Relaxed point defects in RbCdN3O6 (R3)

Each is one defect in a periodic cell, named by the atoms that it adds and removes. Nearby atoms may have rearranged, and its site needn't be the most stable one. Unless it was free, the lattice is the bulk crystal's, which may come from another functional.

One interstitial N atom (Cd8N25O48Rb8, charge +3), loosely relaxed in r2SCAN+rVV10:
89
Lattice="7.5568 4.3629 6.0543 -7.5568 4.3629 6.0543 0 -8.7258 6.0543" pbc="T T T"
Rb 0.002 -0.04 0.039
O 0.912 1.51 2.584
O 0.978 -1.538 2.703
O -1.695 -0.049 2.657
Rb -3.788 2.149 3.082
O 2.612 -0.596 3.713
O -0.573 2.375 3.855
O -1.638 -1.74 3.956
Cd 0.109 0.049 4.257
O 0.851 -3.026 5.507
O 0.87 -5.917 5.588
O -1.805 -4.49 5.58
N 1.044 -1.872 5.642
O 4.694 0.742 5.616
O -5.491 2.151 5.627
O 2.027 2.155 5.643
O -2.925 3.72 5.577
O 4.623 3.731 5.621
O -2.782 0.605 5.715
N -1.562 0.775 5.943
N 1.572 1.01 5.885
N -0.367 -1.253 6.731
O -1.903 -6.258 6.776
O 2.404 -4.996 6.753
O -5.575 0.383 6.827
O 6.257 1.538 6.831
O -1.21 1.619 6.78
O -4.399 4.679 6.79
O 3.111 4.669 6.799
O -1.069 -2.178 6.85
O 2.039 0.388 6.856
Cd -0.112 -4.611 7.291
Cd -3.743 2.23 7.259
Cd 3.848 2.232 7.335
O 1.801 -2.143 8.382
O -2.943 -3.721 8.645
O 4.632 -3.649 8.613
O -2.88 -0.63 8.634
O 0.962 2.934 8.65
O -1.718 4.396 8.585
O 0.88 5.952 8.647
N 1.351 -3.272 8.694
O -5.539 -2.203 8.665
O 4.587 -0.661 8.652
N -2.218 3.27 8.821
N 0.165 -6.239 8.909
N -1.707 -3.643 8.868
N -3.574 0.401 8.856
N 3.914 0.376 8.899
N -5.335 2.998 8.874
N 2.197 3.027 8.885
N 5.389 3.192 9.026
Rb 3.806 -6.509 9.1
Rb 0.043 0.223 9.299
O 1.864 -3.838 9.686
O -5.622 -3.988 9.846
O -1.335 -2.932 9.821
O 6.21 -2.872 9.834
O -4.372 0.35 9.814
O 3.092 0.3 9.834
O -1.766 2.643 9.803
O -0.642 6.86 9.84
O 2.537 3.727 9.857
Cd 3.643 -2.205 10.235
Cd -3.774 -2.151 10.294
Cd 0.017 4.417 10.305
O 0.862 -1.462 11.668
O -1.745 -0.016 11.656
O 0.845 1.576 11.727
N -3.632 -3.986 11.865
N 3.864 -4.006 11.861
N -5.452 -1.392 11.865
N 2.1 -1.381 11.883
N 5.214 -1.241 11.862
N -2.266 -1.141 11.88
N 0.131 2.598 11.924
N -1.631 5.201 11.905
N 1.536 5.395 11.919
Rb 0.024 -4.324 12.14
Rb 3.624 2.142 12.147
Rb -3.542 2.239 12.14
O 2.476 -0.697 12.849
O -1.832 -1.786 12.851
O -0.678 2.527 12.873
Cd -0.025 0.024 13.353
N 0.142 -1.778 14.927
N -1.691 0.807 14.913
N 1.502 1.029 14.938
Rb -0.048 4.3 15.106

One interstitial N atom (Cd8N25O48Rb8, charge +1), loosely relaxed in r2SCAN+rVV10:
89
Lattice="7.5568 4.3629 6.0543 -7.5568 4.3629 6.0543 0 -8.7258 6.0543" pbc="T T T"
O -1.953 0.009 2.418
O 0.836 1.632 2.401
O 0.802 -1.441 2.683
O -0.564 2.582 3.704
O -1.832 -1.61 3.806
O 2.381 -0.492 3.765
Cd -0.251 0.257 3.948
O 0.894 -5.705 5.525
O 4.73 0.681 5.53
O -3.163 0.753 5.5
O -1.74 -4.34 5.609
O -5.648 2.203 5.584
O -3.005 3.749 5.556
O 4.606 3.658 5.55
N -1.922 0.917 5.655
O 1.774 1.558 5.744
O 1.327 -2.336 5.9
N 0.513 -0.204 6.057
Rb -0.055 4.326 6.07
N 0.473 -1.55 6.315
N 1.676 0.426 6.263
O -1.569 1.578 6.658
O 3.037 4.507 6.721
O -1.804 -6.111 6.804
O 2.447 -4.973 6.789
O -0.591 -1.918 6.847
O -5.665 0.432 6.776
O 6.281 1.471 6.763
O -4.457 4.693 6.802
O 2.514 -0.042 7.044
Cd -0.004 -4.326 7.213
Cd 3.883 2.12 7.223
Cd -3.921 2.259 7.26
O 0.886 2.661 8.504
O 4.659 -3.716 8.646
O -2.917 -3.641 8.577
O -5.554 -2.159 8.611
O -2.975 -0.576 8.623
O -1.764 4.343 8.595
O 0.844 5.854 8.596
O 4.744 -0.67 8.712
N 2.119 2.795 8.742
N 0.211 -6.048 8.776
N -1.68 -3.541 8.811
O 1.919 -2.168 8.793
N -2.32 3.237 8.839
N 5.182 3.236 8.843
N 1.436 -3.33 8.906
N -3.691 0.44 8.863
N -5.506 3.066 8.93
N 4.095 0.385 8.982
Rb -7.535 0.028 9.055
Rb -3.776 6.534 9.072
Rb -0.116 0.006 9.239
O 2.42 3.553 9.691
O 1.939 -4.061 9.787
O -5.622 -3.912 9.826
O -1.358 -2.843 9.798
O -1.814 2.569 9.772
O -0.637 6.803 9.81
O 6.223 -2.912 9.854
O 3.271 0.293 9.916
O -4.443 0.353 9.86
Cd 0.045 4.285 10.193
Cd 3.782 -2.196 10.3
Cd -3.8 -2.145 10.26
O 0.895 1.486 11.635
O 0.882 -1.578 11.673
O -1.704 -0.087 11.689
N -1.589 5.117 11.839
N 1.455 5.402 11.827
N 3.874 -4.067 11.859
N -3.683 -3.946 11.872
N 2.12 -1.457 11.893
N -5.428 -1.319 11.867
N -2.288 -1.194 11.909
N 5.283 -1.105 11.894
N 0.212 2.525 11.861
Rb 7.537 -4.334 12.065
Rb 3.727 2.229 12.124
Rb -3.407 2.119 12.163
O 2.437 -0.71 12.846
O -0.554 2.47 12.849
O -1.863 -1.851 12.876
Cd 0.023 -0.027 13.323
N 0.149 -1.839 14.901
N -1.656 0.746 14.927
N 1.477 1.078 14.899
Rb 3.671 -2.119 15.099

One interstitial N atom (Cd8N25O48Rb8, charge +2, atomic moments summing to 0.8 μB), loosely relaxed in r2SCAN+rVV10:
89
Lattice="7.5568 4.3629 6.0543 -7.5568 4.3629 6.0543 0 -8.7258 6.0543" pbc="T T T"
O 0.918 1.506 2.584
O 0.974 -1.537 2.699
O -1.691 -0.033 2.669
O 2.599 -0.597 3.712
O -0.564 2.382 3.858
O -1.641 -1.733 3.956
Cd 0.117 0.04 4.257
O 0.848 -3.015 5.501
O 0.872 -5.923 5.579
O -1.804 -4.487 5.593
O 4.686 0.732 5.631
O -5.5 2.166 5.624
O 2.026 2.165 5.623
O -2.919 3.723 5.575
O 4.634 3.728 5.613
N 1.053 -1.863 5.664
O -2.779 0.601 5.708
N -1.556 0.774 5.929
N 1.556 1.026 5.883
Rb 7.55 4.319 6.077
N -0.345 -1.254 6.738
O -1.904 -6.255 6.782
O 2.392 -5.009 6.762
O -5.573 0.408 6.827
O 6.244 1.539 6.843
O -1.219 1.614 6.777
O -4.392 4.684 6.79
O 3.123 4.662 6.794
O -1.07 -2.17 6.857
O 2.031 0.432 6.87
Cd -3.745 2.224 7.246
Cd -0.11 -4.612 7.288
Cd 3.849 2.243 7.326
O 1.807 -2.139 8.391
O -2.933 -3.73 8.638
O 4.627 -3.664 8.62
O -2.863 -0.624 8.632
O -1.725 4.393 8.595
O 0.885 5.944 8.645
N 1.341 -3.266 8.698
O -5.545 -2.191 8.656
O 4.595 -0.667 8.651
O 0.96 2.923 8.655
N -2.23 3.264 8.823
N 0.171 -6.242 8.909
N -1.693 -3.66 8.863
N -3.557 0.407 8.858
N 3.928 0.375 8.905
N -5.337 2.991 8.872
N 2.197 3.017 8.892
N 5.382 3.207 9.031
Rb 3.754 6.512 9.126
Rb 0.045 0.214 9.288
O 1.85 -3.833 9.692
O -5.627 -3.967 9.841
O -1.333 -2.938 9.814
O 6.193 -2.876 9.841
O -4.356 0.346 9.816
O 3.102 0.285 9.839
O -1.769 2.64 9.806
O -0.632 6.853 9.839
O 2.52 3.725 9.869
Cd 3.651 -2.203 10.232
Cd -3.774 -2.159 10.272
Cd 0.016 4.425 10.295
O 0.859 -1.48 11.664
O -1.754 -0.016 11.659
O 0.851 1.572 11.726
N -3.622 -3.979 11.864
N 3.874 -4.007 11.852
N -5.45 -1.4 11.864
N 2.1 -1.401 11.881
N 5.201 -1.236 11.87
N -2.284 -1.142 11.878
N 0.142 2.598 11.93
N -1.635 5.189 11.918
N 1.518 5.411 11.917
Rb 3.63 2.141 12.147
Rb -3.541 2.246 12.144
Rb 0.026 -4.319 12.153
O 2.461 -0.705 12.848
O -1.842 -1.782 12.852
O -0.669 2.521 12.878
Cd -0.027 0.015 13.34
N 0.154 -1.779 14.925
N -1.692 0.791 14.919
N 1.483 1.044 14.931
Rb -0.051 4.298 15.097
Rb -3.731 -2.154 15.163

O in place of one Rb atom (Cd8N24O49Rb7, charge +1), loosely relaxed in r2SCAN+rVV10:
88
Lattice="7.5568 4.3629 6.0543 -7.5568 4.3629 6.0543 0 -8.7258 6.0543" pbc="T T T"
O 0.897 -1.554 2.643
O -1.785 -0.012 2.622
O 0.887 1.562 2.612
Rb -3.743 2.162 3.037
Rb -0.02 -4.303 3.053
Rb 3.744 2.088 3.065
O -1.811 -1.832 3.748
O 2.488 -0.63 3.732
O -0.676 2.496 3.732
Cd -0.003 0.019 4.204
O 0.953 -5.682 5.52
O -1.75 -4.352 5.509
O -2.885 3.705 5.517
O 4.568 3.691 5.479
O 0.868 -2.786 5.649
O -2.883 0.671 5.627
O 4.636 0.66 5.557
O -5.521 2.151 5.555
O 2.002 2.165 5.628
N 0.134 -1.779 5.848
N -1.643 0.787 5.834
N 1.49 1.033 5.846
Rb 3.729 -2.12 6.033
Rb -3.756 -2.156 6.071
Rb 0.018 4.334 6.086
O -1.891 -6.037 6.808
O 2.547 -5.129 6.838
O -0.677 -1.847 6.793
O -5.644 0.433 6.825
O 1.946 0.381 6.806
O 6.17 1.396 6.846
O -1.295 1.509 6.79
O -4.258 4.665 6.836
O 3.215 4.676 6.804
Cd -0.025 -4.387 7.23
Cd -3.799 2.222 7.234
Cd 3.802 2.225 7.237
O 4.5 -3.64 8.517
O -2.833 -3.601 8.598
O 1.967 -2.169 8.616
O -2.902 -0.623 8.62
O -1.711 4.293 8.622
O -5.585 -2.164 8.728
O 4.597 -0.687 8.664
O 0.89 2.843 8.658
O 0.881 5.908 8.726
N 0.148 -6.167 8.846
N -1.601 -3.534 8.846
N 1.472 -3.313 8.828
N -3.608 0.402 8.849
N 3.915 0.36 8.864
N 2.131 2.948 8.875
N -5.428 2.97 8.859
N -2.249 3.18 8.863
N 5.284 3.213 8.861
Rb -0.005 0.024 9.111
O -5.329 -4.063 9.702
O -0.803 6.76 9.738
O 1.933 -3.937 9.809
O -1.256 -2.854 9.834
O -4.367 0.335 9.839
O 3.115 0.318 9.826
O -1.816 2.547 9.849
O 6.059 -3.148 9.92
O 2.459 3.639 9.862
Cd -3.723 -2.139 10.301
Cd 3.636 -2.108 10.347
Cd -0.002 4.341 10.334
O 0.841 -1.521 11.707
O -1.728 -0.005 11.715
O 0.849 1.531 11.735
N 3.929 -3.997 11.825
N 5.247 -1.09 11.848
N -3.547 -3.986 11.871
N -5.39 -1.358 11.861
N 2.074 -1.396 11.941
N -2.234 -1.144 11.901
N -1.69 5.085 11.901
N 1.487 5.425 11.883
N 0.107 2.509 12.004
O -1.813 -1.811 12.862
O 2.387 -0.681 12.918
O -0.652 2.378 12.991
Cd 0.049 -0.023 13.406
N -1.888 0.483 14.833
N 0.075 -1.854 14.928
N 1.589 1.02 14.99
O -0.279 0.904 16.399

O in place of one Rb atom (Cd8N24O49Rb7, charge -1), loosely relaxed in r2SCAN+rVV10:
88
Lattice="7.5568 4.3629 6.0543 -7.5568 4.3629 6.0543 0 -8.7258 6.0543" pbc="T T T"
O -1.816 -0.016 2.645
O 0.909 -1.576 2.683
O 0.909 1.577 2.656
Rb 0.005 -4.377 3.049
O -0.693 2.499 3.73
O -1.815 -1.838 3.765
O 2.494 -0.618 3.75
Cd -0.005 0.011 4.199
O 1.005 -5.654 5.491
O -1.745 -4.367 5.499
O -5.528 2.158 5.537
O -2.885 3.697 5.522
O 4.527 3.671 5.541
O -2.888 0.653 5.631
O 4.624 0.654 5.557
O 0.899 -2.769 5.674
O 1.98 2.183 5.653
N -1.646 0.77 5.842
N 0.154 -1.764 5.862
N 1.463 1.049 5.868
Rb 3.759 -2.144 6.039
Rb -3.771 -2.162 6.075
Rb -0.011 4.356 6.091
O -1.877 -6.056 6.792
O -0.675 -1.862 6.793
O 1.943 0.404 6.829
O -5.652 0.462 6.834
O -1.321 1.505 6.802
O -4.256 4.662 6.839
O 2.526 -5.137 6.899
O 6.149 1.381 6.86
O 3.181 4.671 6.862
Cd 0.002 -4.402 7.203
Cd -3.818 2.216 7.222
Cd 3.789 2.185 7.253
O 4.409 -3.656 8.503
O -2.807 -3.607 8.535
O 1.945 -2.16 8.637
O -5.511 -2.108 8.632
O -2.879 -0.619 8.633
O -1.726 4.301 8.614
O 4.615 -0.695 8.681
O 0.881 2.834 8.656
O 0.915 5.891 8.682
N -1.583 -3.566 8.83
N 1.442 -3.303 8.844
N 0.153 -6.156 8.859
N 3.93 0.35 8.886
N -3.589 0.408 8.851
N 2.124 2.928 8.884
N -5.412 2.963 8.886
N -2.283 3.195 8.863
N 5.251 3.204 8.884
Rb -3.746 -6.526 9.098
Rb -0.025 0.021 9.14
Rb -3.774 6.497 9.116
O -5.3 -3.986 9.626
O 1.895 -3.925 9.831
O -1.283 -2.884 9.841
O -4.348 0.344 9.841
O 3.13 0.296 9.847
O -0.719 6.722 9.775
O 5.952 -3.214 9.906
O -1.832 2.572 9.853
O 2.448 3.626 9.869
Cd -3.737 -2.166 10.274
Cd 3.658 -2.163 10.32
Cd -0.007 4.358 10.312
O 0.83 -1.516 11.712
O -1.723 0.005 11.741
O 0.868 1.52 11.714
N 5.253 -1.109 11.834
N -3.538 -3.983 11.879
N 3.892 -4.008 11.88
N 2.076 -1.428 11.907
N -5.342 -1.35 11.88
N -2.249 -1.136 11.908
N -1.699 5.068 11.91
N 1.469 5.435 11.877
N 0.146 2.527 11.958
O -1.804 -1.81 12.862
O 2.442 -0.724 12.87
O -0.624 2.418 12.942
Cd 0.019 0.008 13.451
N -1.94 0.529 14.819
N 1.662 1.05 14.816
N 0.134 -1.853 14.939
O -0.323 1.023 16.335

O in place of one Rb atom (Cd8N24O49Rb7, charge -3), loosely relaxed in r2SCAN+rVV10:
88
Lattice="7.5568 4.3629 6.0543 -7.5568 4.3629 6.0543 0 -8.7258 6.0543" pbc="T T T"
O -1.795 0.008 2.647
O 0.912 1.543 2.646
O 0.895 -1.64 2.718
Rb -3.75 2.191 3.064
O -1.826 -1.806 3.77
O 2.474 -0.651 3.76
O -0.646 2.479 3.77
Cd 0.001 -0.001 4.219
O 0.927 -5.739 5.549
O -1.751 -4.385 5.499
O -2.898 0.643 5.618
O 4.634 0.642 5.579
O -5.513 2.153 5.552
O 2.013 2.2 5.605
O -2.886 3.694 5.551
O 4.647 3.723 5.579
O 0.89 -2.79 5.651
N -1.647 0.743 5.845
N 1.45 1.082 5.847
N 0.167 -1.768 5.866
Rb -3.725 -2.172 6.063
Rb 3.776 -2.176 6.126
Rb 0.004 4.376 6.117
O -1.877 -6.062 6.814
O -0.647 -1.867 6.816
O -5.653 0.458 6.845
O 1.905 0.454 6.837
O -1.331 1.465 6.824
O 3.167 4.673 6.796
O 2.49 -5.176 6.887
O 6.16 1.311 6.913
O -4.275 4.633 6.868
Cd 0.002 -4.382 7.232
Cd -3.802 2.18 7.24
Cd 3.791 2.222 7.22
O -2.818 -3.662 8.551
O 4.139 -3.679 8.559
O -5.308 -2.075 8.551
O 4.533 -0.629 8.637
O -1.744 4.324 8.616
O 1.817 -2.069 8.672
O -2.814 -0.587 8.67
O 0.892 2.813 8.65
O 0.926 5.854 8.651
N -2.302 3.205 8.846
N 0.182 -6.17 8.878
N -1.595 -3.594 8.853
N 1.351 -3.242 8.859
N -3.567 0.416 8.873
N 3.875 0.428 8.876
N -5.424 2.915 8.902
N 2.142 2.944 8.863
N 5.254 3.23 8.878
Rb -3.714 6.547 9.145
Rb -0.024 0.06 9.206
O 5.929 -2.93 9.526
O -5.279 -3.914 9.639
O -1.849 2.573 9.841
O 1.786 -3.846 9.874
O -1.319 -2.888 9.858
O -4.337 0.331 9.863
O 3.097 0.368 9.863
O 2.456 3.629 9.869
O -0.628 6.648 9.875
Cd 3.652 -2.154 10.263
Cd -3.714 -2.143 10.304
Cd -0.007 4.295 10.313
O 0.927 1.492 11.743
O 0.836 -1.452 11.833
N 5.253 -1.133 11.84
O -1.713 -0.033 11.756
N -3.546 -3.99 11.916
N 3.953 -3.976 11.862
N -5.404 -1.405 11.89
N 2.096 -1.404 11.93
N -2.253 -1.169 11.928
N 0.17 2.497 11.918
N 1.473 5.427 11.883
N -1.688 5.012 11.95
O -1.774 -1.879 12.847
O 2.55 -0.786 12.91
O -0.619 2.419 12.903
Cd -0.056 0.078 13.585
N 1.825 1.085 14.713
N -2.167 0.422 14.766
N 0.171 -1.888 14.993
Rb 0.014 4.182 15.159
O -0.272 1.16 15.767

O in place of one Rb atom (Cd8N24O49Rb7, charge -2, atomic moments summing to 0.8 μB), loosely relaxed in r2SCAN+rVV10:
88
Lattice="7.5568 4.3629 6.0543 -7.5568 4.3629 6.0543 0 -8.7258 6.0543" pbc="T T T"
O 0.901 -1.634 2.717
O -1.805 0.005 2.662
O 0.91 1.546 2.684
Rb 3.833 2.205 3.08
O -1.813 -1.815 3.776
O 2.474 -0.662 3.781
O -0.685 2.462 3.763
Cd 0 -0.016 4.217
O 0.938 -5.742 5.514
O -1.738 -4.385 5.509
O -5.506 2.182 5.524
O 4.621 0.648 5.576
O 1.974 2.184 5.648
O -2.886 3.681 5.551
O 4.561 3.691 5.583
O 0.91 -2.789 5.691
O -2.878 0.638 5.655
N 0.161 -1.786 5.873
N -1.635 0.756 5.864
N 1.45 1.054 5.869
Rb -3.727 -2.186 6.066
Rb 3.793 -2.194 6.13
Rb -0.005 4.393 6.128
O -1.866 -6.08 6.797
O -0.681 -1.885 6.793
O 1.915 0.415 6.839
O -5.66 0.507 6.839
O -1.309 1.499 6.815
O 2.467 -5.199 6.892
O 6.146 1.341 6.898
O -4.261 4.642 6.867
O 3.17 4.673 6.865
Cd 0.02 -4.425 7.222
Cd -3.826 2.199 7.238
Cd 3.793 2.202 7.252
O -2.793 -3.629 8.532
O -5.269 -2.015 8.535
O 4.107 -3.644 8.576
O -1.742 4.301 8.609
O 1.814 -2.124 8.7
O -2.797 -0.566 8.681
O 4.559 -0.636 8.652
O 0.89 2.839 8.659
O 0.94 5.865 8.659
N -1.575 -3.589 8.842
N 0.156 -6.183 8.888
N 1.347 -3.285 8.884
N -3.559 0.425 8.878
N 3.886 0.407 8.877
N -5.42 2.915 8.915
N 2.134 2.935 8.887
N -2.298 3.197 8.864
N 5.254 3.226 8.895
Rb -3.764 -6.49 9.108
Rb -0.001 0.046 9.201
O -5.269 -3.878 9.582
O 5.923 -3.082 9.673
O -0.664 6.663 9.811
O 1.753 -3.891 9.899
O -1.296 -2.906 9.858
O -4.32 0.345 9.868
O 3.104 0.352 9.856
O -1.848 2.575 9.855
O 2.451 3.628 9.877
Cd -3.714 -2.153 10.304
Cd 3.668 -2.173 10.287
Cd -0.009 4.355 10.317
O -1.696 -0.031 11.735
O 0.904 1.522 11.702
O 0.841 -1.445 11.803
N 5.261 -1.13 11.84
N -3.537 -3.996 11.911
N 3.902 -3.997 11.897
N -5.402 -1.419 11.88
N 2.101 -1.397 11.913
N -2.227 -1.167 11.908
N 0.171 2.531 11.891
N -1.702 5.044 11.937
N 1.472 5.469 11.873
O -1.772 -1.864 12.839
O 2.545 -0.761 12.888
O -0.628 2.46 12.855
Cd -0.045 0.103 13.587
N -2.17 0.476 14.683
N 1.858 1.144 14.66
N 0.16 -1.883 14.949
Rb -0.002 4.134 15.154
O -0.228 1.076 15.735

O in place of one Cd atom (Cd7N24O49Rb8, charge +2, atomic moments summing to 1.7 μB), loosely relaxed in r2SCAN+rVV10:
88
Lattice="7.5568 4.3629 6.0543 -7.5568 4.3629 6.0543 0 -8.7258 6.0543" pbc="T T T"
O -1.73 0.004 2.511
O 0.825 1.528 2.619
O 0.806 -1.48 2.698
O -1.777 -1.807 3.794
O 2.49 -0.64 3.841
O -0.723 0.442 4.957
O 0.916 -2.953 5.509
O 1.923 2.033 5.481
O 0.886 -5.907 5.606
O -1.788 -4.392 5.608
O -2.805 0.678 5.562
O -5.528 2.17 5.606
O -2.918 3.722 5.635
O 4.646 3.712 5.564
N 0.225 -1.913 5.674
O 4.587 0.686 5.66
N 1.593 0.88 5.705
N -1.552 0.884 5.768
Rb -3.806 -2.169 6.124
O -0.572 -1.897 6.627
O 1.784 0.209 6.69
O -1.815 -6.141 6.834
O 2.433 -5.088 6.824
O -5.612 0.442 6.838
O -1.207 1.54 6.795
O 6.145 1.529 6.85
O 3.137 4.599 6.767
O -4.425 4.583 6.871
Cd 0.004 -4.339 7.217
Cd -3.739 2.145 7.229
Cd 3.809 2.263 7.274
O -2.867 -3.675 8.611
O 4.669 -3.684 8.637
O -5.528 -2.195 8.635
O 1.981 -2.241 8.638
O -2.931 -0.618 8.646
O 4.586 -0.613 8.585
O 0.942 2.824 8.639
O -1.775 4.325 8.638
O 0.865 5.878 8.663
N -1.626 -3.548 8.811
N 3.853 0.393 8.793
N 2.179 2.945 8.844
N 0.111 -6.232 8.884
N 1.463 -3.368 8.877
N -3.636 0.409 8.852
N -2.304 3.198 8.862
N -5.581 3.062 9.018
N 5.402 3.291 8.956
Rb -0.05 -0.017 9.145
O -0.646 -5.999 9.81
O -5.574 -3.961 9.826
O 1.932 -4.007 9.842
O -1.29 -2.855 9.794
O 6.224 -2.844 9.826
O 3.088 0.344 9.775
O -4.432 0.361 9.813
O -1.858 2.56 9.839
O 2.527 3.658 9.808
O -0.639 6.81 9.849
Cd -3.772 -2.188 10.282
Cd 3.766 -2.158 10.255
Cd -0.016 4.35 10.289
O 0.905 -1.515 11.638
O -1.748 -0.033 11.641
O 0.879 1.549 11.647
N 3.932 -4.002 11.861
N -5.436 -1.436 11.897
N 2.143 -1.404 11.86
N -2.274 -1.157 11.871
N 5.259 -1.154 11.918
N 0.157 2.558 11.877
N -1.729 5.145 11.948
N 1.484 5.42 11.906
N -3.645 -4.006 11.953
Rb -0.027 -4.269 12.2
Rb -3.707 2.081 12.168
O -1.811 -1.794 12.843
O 2.467 -0.697 12.84
O -0.632 2.465 12.844
Cd 0.015 -0.004 13.301
N 0.157 -1.824 14.941
N -1.647 0.778 14.922
N 1.505 1.04 14.915
Rb -3.671 -2.142 15.098
Rb -0.015 4.241 15.139
Rb 3.704 -2.115 15.159
Rb 0.023 0.007 18.091

O in place of one Cd atom (Cd7N24O49Rb8, charge -2), loosely relaxed in r2SCAN+rVV10:
88
Lattice="7.5568 4.3629 6.0543 -7.5568 4.3629 6.0543 0 -8.7258 6.0543" pbc="T T T"
Rb -0.018 0.005 0.247
O 1.034 -1.503 2.499
O -1.82 -0.097 2.67
O 0.835 1.595 2.692
Rb 0.023 -4.204 3.069
Rb -3.666 2.104 3.091
Rb 3.663 2.145 3.087
O 2.649 -0.591 3.614
O -1.908 -1.968 3.742
O -0.737 2.577 3.804
O 0.387 -1.027 5.203
O -5.555 2.217 5.549
O -2.927 3.819 5.541
O 0.868 -5.971 5.604
O -1.821 -4.445 5.609
O -2.931 0.721 5.628
O 4.747 0.652 5.561
O 4.692 3.744 5.569
O 0.833 -3.097 5.716
O 2.12 2.313 5.658
N 0.164 -1.99 5.898
N -1.691 0.791 5.917
Rb -3.681 -2.122 6.024
Rb 3.611 -2.058 5.963
N 1.471 1.257 5.951
Rb -0.028 4.288 6.036
O 6.328 1.468 6.746
O -4.419 4.762 6.735
O -1.916 -6.238 6.754
O 2.42 -5.135 6.816
O -0.695 -2.007 6.844
O -5.604 0.46 6.77
O 2.035 0.564 6.845
O 3.212 4.679 6.797
O -1.445 1.596 6.861
Cd 3.873 2.172 7.236
Cd -3.761 2.262 7.206
Cd -0.089 -4.503 7.298
O 1.99 -2.193 8.545
O -2.955 -3.701 8.623
O 4.653 -3.73 8.585
O -5.582 -2.157 8.584
O 4.682 -0.699 8.603
O -2.918 -0.631 8.609
O 0.909 2.869 8.608
O -1.725 4.435 8.605
O 0.907 5.936 8.582
N -5.295 3.013 8.748
N 1.433 -3.293 8.834
N 5.269 3.113 8.837
N 0.059 -6.162 8.888
N -1.717 -3.616 8.88
N 3.995 0.336 8.858
N -3.593 0.412 8.856
N 2.148 2.936 8.86
N -2.287 3.326 8.865
Rb -0.011 0.027 8.952
O -5.663 -3.914 9.799
O 1.91 -3.896 9.824
O -1.403 -2.852 9.822
O 6.214 -2.911 9.794
O 3.186 0.222 9.81
O -4.398 0.309 9.81
O -1.795 2.683 9.823
O 2.46 3.668 9.827
O -0.572 6.88 9.804
Cd 3.742 -2.215 10.215
Cd -3.827 -2.124 10.229
Cd 0.051 4.394 10.225
O 0.851 -1.515 11.616
O -1.792 0.069 11.619
O 0.897 1.531 11.614
N 3.952 -3.979 11.847
N -3.639 -3.887 11.817
N 5.197 -1.209 11.845
N -1.57 5.12 11.831
N 1.495 5.445 11.84
N -5.451 -1.447 11.866
N 2.095 -1.44 11.854
N -2.333 -1.052 11.854
N 0.218 2.574 11.86
O -1.86 -1.7 12.814
O 2.424 -0.721 12.822
O -0.562 2.5 12.834
Cd -0.013 0.021 13.252
N 0.19 -1.772 14.872
N -1.662 0.749 14.868
N 1.447 1.076 14.872

O in place of one Cd atom (Cd7N24O49Rb8, charge +1, atomic moments summing to 2.5 μB), loosely relaxed in r2SCAN+rVV10:
88
Lattice="7.5568 4.3629 6.0543 -7.5568 4.3629 6.0543 0 -8.7258 6.0543" pbc="T T T"
O -1.762 -0.026 2.486
O 0.83 -1.43 2.639
O 0.828 1.556 2.555
Rb -3.828 2.217 3.075
O -1.788 -1.83 3.752
O 2.489 -0.62 3.814
O -0.609 2.687 3.776
O -0.915 0.403 4.976
O 0.887 -2.899 5.543
O 2.037 2.032 5.483
O 0.881 -5.9 5.614
O -1.783 -4.409 5.62
O 4.664 0.641 5.635
N 1.623 0.859 5.627
O -5.555 2.201 5.623
O -2.909 3.729 5.624
O 4.652 3.685 5.589
N 0.199 -1.855 5.743
O -2.956 0.708 5.653
N -1.688 0.875 5.8
Rb -3.774 -2.157 6.122
Rb 0.019 4.376 6.14
O -0.605 -1.909 6.697
O 1.906 0.242 6.655
O -1.835 -6.173 6.827
O 2.429 -5.071 6.82
O -1.293 1.536 6.804
O 6.193 1.517 6.84
O 3.151 4.592 6.792
O -4.408 4.652 6.832
O -5.64 0.455 6.854
Cd 0.005 -4.311 7.202
Cd 3.724 2.163 7.205
Cd -3.796 2.211 7.277
O -2.864 -3.69 8.621
O 4.667 -3.698 8.629
O -5.532 -2.191 8.63
O 1.982 -2.23 8.636
O -2.931 -0.599 8.639
O 4.616 -0.631 8.613
O -1.752 4.339 8.645
O 0.943 2.831 8.654
O 0.875 5.882 8.655
N -1.623 -3.569 8.829
N 3.893 0.384 8.826
N 0.114 -6.209 8.861
N 1.465 -3.358 8.871
N -3.646 0.416 8.874
N 2.185 2.937 8.858
N -2.295 3.221 8.876
N 5.392 3.248 8.901
N -5.536 3.063 8.954
Rb -0.02 -0.005 9.065
O -5.581 -3.961 9.827
O 1.941 -3.998 9.834
O -1.288 -2.859 9.8
O 6.224 -2.864 9.828
O -4.435 0.325 9.839
O 3.125 0.328 9.808
O -1.839 2.578 9.845
O 2.541 3.661 9.812
O -0.634 6.822 9.839
Cd -3.768 -2.171 10.267
Cd 3.769 -2.184 10.263
Cd 0.008 4.352 10.291
O 0.896 -1.524 11.637
O -1.746 -0.017 11.641
O 0.894 1.535 11.656
N -3.621 -3.981 11.914
N 3.942 -4.023 11.882
N -5.439 -1.426 11.899
N 2.134 -1.427 11.872
N 5.254 -1.171 11.913
N -2.279 -1.14 11.871
N 0.177 2.55 11.885
N -1.659 5.135 11.932
N 1.484 5.434 11.911
Rb -3.77 2.123 12.145
O -1.818 -1.778 12.845
O -0.616 2.462 12.848
O 2.461 -0.726 12.855
Cd 0.013 -0.009 13.295
N 0.161 -1.822 14.93
N -1.65 0.769 14.917
N 1.504 1.043 14.915
Rb -3.713 -2.163 15.122
Rb 0.009 4.31 15.16
Rb 0.016 0.001 18.112
